Relaxed structures: Fm-3m Ag(100) on Pm-3m CsAu(110)

6 cells of Ag(100) on 2 of CsAu(110), with [011] along [1-10]; the film is strained by +3.1% and −2.8% in the plane and −0.2% along its normal. The learned potential PET-MAD placed the film on the substrate, for up to three pairs of terminations. DFT then relaxed up to 6 Å on each side of the interface, with the rest of the substrate held and the rest of the film rigid, and the same atoms of each slab alone.

The interface (Ag36Au16Cs16), relaxed in r2SCAN+rVV10:
68
Lattice="0 5.9535 0 -8.4195 0 0 0 0 48" pbc="T T F"
Cs -8.417 2.978 7.075
Cs -4.208 2.978 7.075
Au -6.318 0.001 7.257
Au -2.108 0.001 7.257
Au -6.319 2.978 10.034
Au -2.109 2.978 10.034
Cs -4.211 0.001 10.129
Cs -0.001 0.001 10.129
Au -6.315 0 13.051
Au -2.105 0 13.051
Cs -4.21 2.977 13.051
Cs 0 2.977 13.051
Cs -4.21 0 16.027
Cs 0 0 16.027
Au -6.315 2.977 16.027
Au -2.105 2.977 16.027
Au -6.315 0 19.004
Au -2.105 0 19.004
Cs -4.21 2.977 19.004
Cs 0 2.977 19.004
Cs -4.21 0 21.981
Cs 0 0 21.981
Au -6.315 2.977 21.981
Au -2.105 2.977 21.981
Au -6.373 0.01 24.83
Au -2.046 0.009 24.831
Cs -8.418 2.986 25.042
Cs -4.21 2.983 25.019
Cs -4.212 0.004 27.615
Cs -0.002 0.01 27.828
Au -5.684 2.98 28.774
Au -2.742 2.981 28.774
Ag -7.021 1.509 30.785
Ag -4.212 1.486 30.818
Ag -1.404 1.509 30.785
Ag -7.022 4.452 30.784
Ag -4.213 4.475 30.818
Ag -1.404 4.452 30.784
Ag -5.621 0.004 32.79
Ag -2.803 0.004 32.79
Ag -0.002 0.003 32.761
Ag -5.611 2.981 32.847
Ag -2.813 2.981 32.846
Ag -0.003 2.98 32.809
Ag -7.023 1.483 34.844
Ag -1.401 1.483 34.844
Ag -7.023 4.478 34.844
Ag -1.401 4.478 34.844
Ag -4.212 1.474 34.86
Ag -4.212 4.486 34.86
Ag -5.615 0.003 36.885
Ag -2.808 0.003 36.885
Ag -0.002 0.003 36.885
Ag -5.615 2.98 36.885
Ag -2.808 2.98 36.885
Ag -0.002 2.98 36.885
Ag -7.024 1.49 38.928
Ag -4.217 1.49 38.928
Ag -1.411 1.49 38.928
Ag -7.024 4.467 38.928
Ag -4.217 4.467 38.928
Ag -1.411 4.467 38.928
Ag -5.621 0.003 40.929
Ag -2.815 0.003 40.929
Ag -0.008 0.003 40.929
Ag -5.621 2.98 40.929
Ag -2.815 2.98 40.929
Ag -0.008 2.98 40.929

The strained slab of Fm-3m Ag(100) alone (Ag36), relaxed in r2SCAN+rVV10:
36
Lattice="0 5.9535 0 -8.4195 0 0 0 0 24" pbc="T T F"
Ag -7.021 1.492 6.937
Ag -4.215 1.492 6.937
Ag -1.408 1.492 6.937
Ag -7.021 4.469 6.937
Ag -4.215 4.469 6.937
Ag -1.408 4.469 6.937
Ag -5.617 0.003 8.938
Ag -2.811 0.003 8.938
Ag -0.005 0.003 8.938
Ag -5.617 2.98 8.938
Ag -2.811 2.98 8.938
Ag -0.005 2.98 8.938
Ag -7.019 1.491 10.981
Ag -4.213 1.491 10.981
Ag -1.406 1.491 10.981
Ag -7.019 4.468 10.981
Ag -4.213 4.468 10.981
Ag -1.406 4.468 10.981
Ag -5.614 0.002 13.019
Ag -2.807 0.002 13.019
Ag -0.001 0.002 13.019
Ag -5.614 2.979 13.019
Ag -2.807 2.979 13.019
Ag -0.001 2.979 13.019
Ag -7.023 1.489 15.062
Ag -4.216 1.489 15.062
Ag -1.41 1.489 15.062
Ag -7.023 4.466 15.062
Ag -4.216 4.466 15.062
Ag -1.41 4.466 15.062
Ag -5.62 0.002 17.063
Ag -2.814 0.002 17.063
Ag -0.007 0.002 17.063
Ag -5.62 2.979 17.063
Ag -2.814 2.979 17.063
Ag -0.007 2.979 17.063
